Relaxed point defects in Hf2Sc4C5 (P2/m)

Each is one defect in a periodic cell, named by the atoms that it adds and removes. Nearby atoms may have rearranged, and its site needn't be the most stable one. Unless it was free, the lattice is the bulk crystal's, which may come from another functional.

O in place of one C atom (C29Hf12OSc24, net moment 5.6 μB), relaxed in r2SCAN:
66
Lattice="-5.6987 0 -8.1443 5.7604 0 -8.1282 -5.7295 -9.9127 -0.0081" pbc="T T T"
Hf 0.062 0 -16.27
C -3.738 -6.612 -14.913
C -0.903 -1.634 -14.929
Sc -1.759 -3.316 -13.704
Sc -4.808 -8.257 -13.618
Sc 0.921 -1.656 -13.61
C -5.683 -6.641 -12.212
C 0.046 -3.272 -12.204
O 0.046 0 -12.204
Sc -6.558 -8.257 -10.807
Sc -6.566 -4.966 -10.814
Sc -0.836 -4.947 -10.806
Sc -0.829 -1.656 -10.799
Sc -3.878 -6.597 -10.713
Sc -3.889 -3.299 -10.706
Sc 1.852 -3.316 -10.705
Sc 1.869 0 -10.691
C -4.734 -8.278 -9.488
C -7.628 -6.612 -9.512
C -1.897 -6.613 -9.489
C -4.733 -4.954 -9.45
C -1.899 -3.3 -9.504
C 0.996 -1.634 -9.48
C -1.89 0 -9.529
C 3.822 0 -9.491
C 0.997 -4.959 -9.442
C -4.737 -1.648 -9.44
Hf -8.563 -8.259 -8.148
Hf -2.834 -8.259 -8.14
Hf -5.699 -6.605 -8.144
Hf 0.031 -6.605 -8.137
Hf -8.563 -4.96 -8.148
Hf -2.834 -4.952 -8.14
Hf -5.699 -3.307 -8.145
Hf 0.031 -3.307 -8.136
Hf -2.834 -1.654 -8.14
Hf 2.896 -1.654 -8.132
Hf 0.031 0 -8.139
C -6.661 -8.264 -6.849
C -0.934 -8.278 -6.793
C -3.771 -6.613 -6.791
C -6.664 -4.959 -6.838
C -0.935 -4.954 -6.83
C -3.769 -3.3 -6.777
C 1.958 -3.3 -6.783
C -0.931 -1.648 -6.84
C -3.778 0 -6.751
C 1.969 0 -6.773
Sc -7.508 -6.614 -5.582
Sc -1.79 -6.597 -5.568
Sc -1.779 -3.299 -5.574
Sc -1.771 0 -5.574
Sc 3.922 0 -5.574
Sc -4.83 -8.261 -5.478
Sc 0.898 -4.966 -5.467
Sc -4.832 -4.947 -5.475
Sc 0.899 -1.652 -5.47
C -5.714 -6.611 -4.076
C 0.015 -3.302 -4.068
C 0.015 0 -4.068
Sc -6.598 -8.261 -2.674
Sc -0.868 -1.652 -2.666
Sc -3.92 -6.614 -2.57
Sc 1.802 0 -2.562
C -1.928 -3.3 -1.353
C -4.768 -8.264 -1.304
